Relaxed structures from a DFT study of Al(N(CH3)2) adsorbed on Al-terminated Al3Ta(110)

They can include metastable forms and reference structures, such as a clean host or a free molecule. Learned potentials proposed many of the starting structures, and made any amorphous part.

A slab (Al67C2H6NTa18), relaxed in rev-vdW-DF2 with the first 48 atoms held:
94
Lattice="10.8783 0 0 -2.7196 12.8247 0 0 0 25" pbc="T T F"
Al 1.36 2.138 6
Al 4.079 2.138 6
Al 6.799 2.138 6
Al 9.518 2.138 6
Al -1.36 6.412 6
Al 1.36 6.412 6
Al 4.079 6.412 6
Al 6.799 6.412 6
Al -1.36 10.687 6
Al 1.36 10.687 6
Al 4.079 10.687 6
Al 6.799 10.687 6
Al 0 0 7.36
Ta 2.72 0 7.36
Al 5.439 0 7.36
Ta 8.159 0 7.36
Ta 0 4.275 7.36
Al 2.72 4.275 7.36
Ta 5.439 4.275 7.36
Al 8.159 4.275 7.36
Al 0 8.55 7.36
Ta 2.72 8.55 7.36
Al 5.439 8.55 7.36
Ta 8.159 8.55 7.36
Al 1.36 2.138 8.72
Al 4.079 2.138 8.72
Al 6.799 2.138 8.72
Al 9.518 2.138 8.72
Al -1.36 6.412 8.72
Al 1.36 6.412 8.72
Al 4.079 6.412 8.72
Al 6.799 6.412 8.72
Al -1.36 10.687 8.72
Al 1.36 10.687 8.72
Al 4.079 10.687 8.72
Al 6.799 10.687 8.72
Ta 0 0 10.079
Al 2.72 0 10.079
Ta 5.439 0 10.079
Al 8.159 0 10.079
Al 0 4.275 10.079
Ta 2.72 4.275 10.079
Al 5.439 4.275 10.079
Ta 8.159 4.275 10.079
Ta 0 8.55 10.079
Al 2.72 8.55 10.079
Ta 5.439 8.55 10.079
Al 8.159 8.55 10.079
Al 4.076 2.127 11.412
Al 6.801 2.145 11.415
Al 9.525 2.15 11.406
Al 1.351 6.415 11.411
Al 4.076 6.412 11.409
Al 6.791 6.414 11.416
Al 9.508 6.425 11.413
Al -1.363 10.682 11.445
Al 1.363 10.677 11.371
Al 4.082 10.687 11.412
Al 6.802 10.688 11.388
Al 1.365 2.134 11.527
Ta 0.048 12.76 12.722
Ta 8.17 0.01 12.785
Ta -0.042 4.309 12.769
Ta 5.42 4.275 12.792
Ta 2.717 8.54 12.79
Ta 8.14 8.568 12.807
Al 0.033 0.04 12.992
Al 5.465 0.012 12.961
Al 2.702 4.287 12.979
Al 8.129 4.292 13
Al 5.424 8.54 12.993
Al -0.012 8.568 13.031
Al 9.468 2.159 14.045
Al 1.339 6.418 14.048
Al 1.395 10.688 13.961
Al 6.768 10.68 13.988
Al 3.985 2.118 14.054
Al 6.754 2.145 14.061
Al 4.065 6.409 14.05
Al 6.787 6.426 14.056
Al 9.499 6.423 14.055
Al 4.077 10.69 14.051
Al -1.386 10.668 14.213
Al 1.206 2.571 14.485
Al 1.981 0.314 15.195
N -1.291 11.516 16.141
H 7.568 12.18 16.27
H 0.687 10.82 16.526
C 8.303 11.621 16.869
C -0.301 10.859 17.017
H 7.895 10.617 17.083
H -0.608 9.823 17.243
H -2.438 12.153 17.827
H -0.188 11.406 17.969

A slab (Al67C2H6NTa18), relaxed in rev-vdW-DF2 with the first 48 atoms held:
94
Lattice="10.8783 0 0 -2.7196 12.8247 0 0 0 25" pbc="T T F"
Al 1.36 2.138 6
Al 4.079 2.138 6
Al 6.799 2.138 6
Al 9.518 2.138 6
Al -1.36 6.412 6
Al 1.36 6.412 6
Al 4.079 6.412 6
Al 6.799 6.412 6
Al -1.36 10.687 6
Al 1.36 10.687 6
Al 4.079 10.687 6
Al 6.799 10.687 6
Al 0 0 7.36
Ta 2.72 0 7.36
Al 5.439 0 7.36
Ta 8.159 0 7.36
Ta 0 4.275 7.36
Al 2.72 4.275 7.36
Ta 5.439 4.275 7.36
Al 8.159 4.275 7.36
Al 0 8.55 7.36
Ta 2.72 8.55 7.36
Al 5.439 8.55 7.36
Ta 8.159 8.55 7.36
Al 1.36 2.138 8.72
Al 4.079 2.138 8.72
Al 6.799 2.138 8.72
Al 9.518 2.138 8.72
Al -1.36 6.412 8.72
Al 1.36 6.412 8.72
Al 4.079 6.412 8.72
Al 6.799 6.412 8.72
Al -1.36 10.687 8.72
Al 1.36 10.687 8.72
Al 4.079 10.687 8.72
Al 6.799 10.687 8.72
Ta 0 0 10.079
Al 2.72 0 10.079
Ta 5.439 0 10.079
Al 8.159 0 10.079
Al 0 4.275 10.079
Ta 2.72 4.275 10.079
Al 5.439 4.275 10.079
Ta 8.159 4.275 10.079
Ta 0 8.55 10.079
Al 2.72 8.55 10.079
Ta 5.439 8.55 10.079
Al 8.159 8.55 10.079
Al 1.357 2.137 11.409
Al 4.071 2.139 11.416
Al 6.788 2.15 11.413
Al 9.509 2.14 11.411
Al -1.357 6.402 11.372
Al 1.363 6.412 11.413
Al 4.082 6.413 11.388
Al 6.795 6.407 11.445
Al -1.363 10.677 11.412
Al 1.361 10.694 11.416
Al 4.086 10.7 11.406
Al 6.804 10.684 11.527
Ta 8.206 8.485 12.722
Ta 2.7 0 12.792
Ta 8.117 0.034 12.769
Ta -0.003 4.265 12.79
Ta 5.42 4.293 12.807
Ta 2.731 8.559 12.785
Al 5.41 0.017 13
Al 10.86 0.012 12.979
Al 2.704 4.265 12.994
Al 8.147 4.293 13.031
Al 0.026 8.562 12.961
Al 5.472 8.59 12.992
Al 9.497 2.143 14.048
Al -1.325 6.414 13.961
Al 4.048 6.405 13.987
Al 4.028 10.709 14.045
Al 1.345 2.134 14.05
Al 6.779 2.148 14.055
Al 4.067 2.151 14.056
Al 1.357 6.415 14.051
Al -1.454 10.668 14.054
Al 1.315 10.695 14.061
Al 6.772 6.394 14.212
Al 6.645 11.12 14.484
Al 7.422 8.863 15.196
N 6.863 7.242 16.141
H 4.847 7.915 16.265
H 8.837 6.535 16.529
C 5.578 7.352 16.866
C 7.85 6.581 17.019
H 5.165 6.349 17.078
H 7.537 5.547 17.246
H 5.716 7.883 17.824
H 7.965 7.129 17.97

A slab (Al67C2H6NTa18), relaxed in rev-vdW-DF2 with the first 48 atoms held:
94
Lattice="10.8783 0 0 -2.7196 12.8247 0 0 0 25" pbc="T T F"
Al 1.36 2.138 6
Al 4.079 2.138 6
Al 6.799 2.138 6
Al 9.518 2.138 6
Al -1.36 6.412 6
Al 1.36 6.412 6
Al 4.079 6.412 6
Al 6.799 6.412 6
Al -1.36 10.687 6
Al 1.36 10.687 6
Al 4.079 10.687 6
Al 6.799 10.687 6
Al 0 0 7.36
Ta 2.72 0 7.36
Al 5.439 0 7.36
Ta 8.159 0 7.36
Ta 0 4.275 7.36
Al 2.72 4.275 7.36
Ta 5.439 4.275 7.36
Al 8.159 4.275 7.36
Al 0 8.55 7.36
Ta 2.72 8.55 7.36
Al 5.439 8.55 7.36
Ta 8.159 8.55 7.36
Al 1.36 2.138 8.72
Al 4.079 2.138 8.72
Al 6.799 2.138 8.72
Al 9.518 2.138 8.72
Al -1.36 6.412 8.72
Al 1.36 6.412 8.72
Al 4.079 6.412 8.72
Al 6.799 6.412 8.72
Al -1.36 10.687 8.72
Al 1.36 10.687 8.72
Al 4.079 10.687 8.72
Al 6.799 10.687 8.72
Ta 0 0 10.079
Al 2.72 0 10.079
Ta 5.439 0 10.079
Al 8.159 0 10.079
Al 0 4.275 10.079
Ta 2.72 4.275 10.079
Al 5.439 4.275 10.079
Ta 8.159 4.275 10.079
Ta 0 8.55 10.079
Al 2.72 8.55 10.079
Ta 5.439 8.55 10.079
Al 8.159 8.55 10.079
Al 1.356 2.136 11.418
Al 4.078 2.134 11.411
Al 6.799 2.137 11.417
Al 9.514 2.14 11.422
Al 1.358 6.405 11.403
Al 4.079 6.416 11.406
Al 6.803 6.42 11.412
Al -1.357 10.69 11.399
Al 1.364 10.69 11.411
Al 4.084 10.69 11.413
Al -1.356 6.404 11.452
Al 6.802 10.687 11.452
Ta 8.173 8.538 12.702
Ta 2.718 0.001 12.792
Ta 8.152 0 12.797
Ta 0.003 4.286 12.81
Ta 5.429 4.269 12.777
Ta 2.725 8.552 12.777
Al 5.448 8.566 12.936
Al 2.722 4.269 13.001
Al 0.003 8.525 12.956
Al 2.72 12.821 13.012
Al 8.149 12.797 13.049
Al 8.166 4.332 13.062
Al 4.076 2.136 14.05
Al 6.798 2.143 14.049
Al 1.373 6.403 14.023
Al -1.349 10.677 14.022
Al 1.36 10.676 14.047
Al 1.349 2.142 14.053
Al 9.512 2.143 14.06
Al 4.059 6.428 14.058
Al 6.696 6.378 14.062
Al 4.081 10.674 14.065
Al -1.347 6.49 14.24
Al 6.773 10.667 14.205
Al 7.766 8.406 15.417
H -0.097 8.671 16.024
N 9.244 7.204 16.126
H 7.889 5.66 16.686
C -0.477 7.903 16.716
H 0.345 7.196 16.933
C 8.782 6.17 17.078
H 9.572 5.414 17.235
H -0.762 8.395 17.664
H 8.525 6.62 18.053

A slab (Al67C2H6NTa18), relaxed in rev-vdW-DF2 with the first 48 atoms held:
94
Lattice="10.8783 0 0 -2.7196 12.8247 0 0 0 25" pbc="T T F"
Al 1.36 2.138 6
Al 4.079 2.138 6
Al 6.799 2.138 6
Al 9.518 2.138 6
Al -1.36 6.412 6
Al 1.36 6.412 6
Al 4.079 6.412 6
Al 6.799 6.412 6
Al -1.36 10.687 6
Al 1.36 10.687 6
Al 4.079 10.687 6
Al 6.799 10.687 6
Al 0 0 7.36
Ta 2.72 0 7.36
Al 5.439 0 7.36
Ta 8.159 0 7.36
Ta 0 4.275 7.36
Al 2.72 4.275 7.36
Ta 5.439 4.275 7.36
Al 8.159 4.275 7.36
Al 0 8.55 7.36
Ta 2.72 8.55 7.36
Al 5.439 8.55 7.36
Ta 8.159 8.55 7.36
Al 1.36 2.138 8.72
Al 4.079 2.138 8.72
Al 6.799 2.138 8.72
Al 9.518 2.138 8.72
Al -1.36 6.412 8.72
Al 1.36 6.412 8.72
Al 4.079 6.412 8.72
Al 6.799 6.412 8.72
Al -1.36 10.687 8.72
Al 1.36 10.687 8.72
Al 4.079 10.687 8.72
Al 6.799 10.687 8.72
Ta 0 0 10.079
Al 2.72 0 10.079
Ta 5.439 0 10.079
Al 8.159 0 10.079
Al 0 4.275 10.079
Ta 2.72 4.275 10.079
Al 5.439 4.275 10.079
Ta 8.159 4.275 10.079
Ta 0 8.55 10.079
Al 2.72 8.55 10.079
Ta 5.439 8.55 10.079
Al 8.159 8.55 10.079
Al 1.362 2.137 11.386
Al 6.802 2.141 11.431
Al 9.523 2.135 11.408
Al 1.361 6.419 11.417
Al 4.079 6.412 11.421
Al 6.794 6.409 11.417
Al 9.516 6.415 11.41
Al -1.359 10.692 11.413
Al 1.364 10.697 11.437
Al 4.084 10.679 11.418
Al 6.8 10.681 11.412
Al 4.076 2.145 11.456
Ta 2.713 0.017 12.774
Al 5.446 0.032 12.827
Ta -0.009 4.284 12.786
Ta 5.433 4.269 12.801
Ta 8.159 8.544 12.793
Ta 2.721 8.572 12.805
Ta 5.459 12.805 12.751
Al 2.716 4.275 13.021
Al 8.149 4.261 13.021
Al 0.003 8.564 13.017
Al 5.437 8.562 13.003
Al 8.159 12.817 13.001
Al 1.31 2.135 13.989
Al 9.504 2.122 14.04
Al 9.515 6.415 14.047
Al -1.361 10.7 14.049
Al 6.779 2.087 14.104
Al 1.36 6.423 14.057
Al 4.072 6.419 14.064
Al 6.786 6.408 14.054
Al 1.381 10.735 14.142
Al 4.067 10.739 14.098
Al 6.812 10.694 14.052
Al 4.036 2.171 14.255
Al 5.313 0.116 15.547
H 2.33 0.383 16.202
N 4.078 1.589 16.206
H 5.697 2.885 16.683
C 2.814 1.149 16.824
H 2.112 1.997 16.947
C 4.737 2.555 17.108
H 4.104 3.45 17.246
H 3.002 0.722 17.826
H 4.926 2.107 18.1

A slab (Al67C2H6NTa18), relaxed in rev-vdW-DF2 with the first 48 atoms held:
94
Lattice="10.8783 0 0 -2.7196 12.8247 0 0 0 25" pbc="T T F"
Al 1.36 2.138 6
Al 4.079 2.138 6
Al 6.799 2.138 6
Al 9.518 2.138 6
Al -1.36 6.412 6
Al 1.36 6.412 6
Al 4.079 6.412 6
Al 6.799 6.412 6
Al -1.36 10.687 6
Al 1.36 10.687 6
Al 4.079 10.687 6
Al 6.799 10.687 6
Al 0 0 7.36
Ta 2.72 0 7.36
Al 5.439 0 7.36
Ta 8.159 0 7.36
Ta 0 4.275 7.36
Al 2.72 4.275 7.36
Ta 5.439 4.275 7.36
Al 8.159 4.275 7.36
Al 0 8.55 7.36
Ta 2.72 8.55 7.36
Al 5.439 8.55 7.36
Ta 8.159 8.55 7.36
Al 1.36 2.138 8.72
Al 4.079 2.138 8.72
Al 6.799 2.138 8.72
Al 9.518 2.138 8.72
Al -1.36 6.412 8.72
Al 1.36 6.412 8.72
Al 4.079 6.412 8.72
Al 6.799 6.412 8.72
Al -1.36 10.687 8.72
Al 1.36 10.687 8.72
Al 4.079 10.687 8.72
Al 6.799 10.687 8.72
Ta 0 0 10.079
Al 2.72 0 10.079
Ta 5.439 0 10.079
Al 8.159 0 10.079
Al 0 4.275 10.079
Ta 2.72 4.275 10.079
Al 5.439 4.275 10.079
Ta 8.159 4.275 10.079
Ta 0 8.55 10.079
Al 2.72 8.55 10.079
Ta 5.439 8.55 10.079
Al 8.159 8.55 10.079
Al 1.365 2.132 11.45
Al 4.073 2.132 11.446
Al 6.799 2.143 11.415
Al 9.52 2.144 11.414
Al 1.358 6.413 11.411
Al 4.083 6.416 11.409
Al 6.798 6.414 11.411
Al 9.517 6.412 11.413
Al -1.36 10.683 11.396
Al 1.361 10.682 11.395
Al 4.08 10.69 11.414
Al 6.798 10.691 11.414
Ta 8.159 0.006 12.789
Ta -0.007 4.286 12.77
Ta 5.445 4.29 12.773
Ta 2.725 8.541 12.79
Ta 8.154 8.543 12.79
Ta 0.002 12.775 12.769
Al -0.003 0.029 12.99
Al 5.444 0.026 12.99
Al 2.718 4.295 12.972
Al 8.159 4.281 13.008
Al 0 8.536 13.012
Al 5.44 8.553 13.011
Al 6.797 6.415 14.05
Al -1.39 10.652 14.011
Al 1.39 10.652 14.012
Al 6.805 2.152 14.065
Al 9.509 2.152 14.065
Al 4.095 2.254 14.142
Al -1.357 6.412 14.055
Al 1.355 6.41 14.054
Al 4.083 6.413 14.051
Al 4.086 10.692 14.053
Al 6.794 10.695 14.053
Al 1.338 2.264 14.154
Al 2.695 0.258 15.36
H 0.022 10.605 16.88
N -0.02 12.708 17.114
H 2.658 1.913 17.694
C 0.005 11.368 17.676
C 2.675 0.91 18.145
H -0.887 11.177 18.305
H 0.899 11.212 18.311
H 1.78 0.809 18.79
H 3.565 0.842 18.8
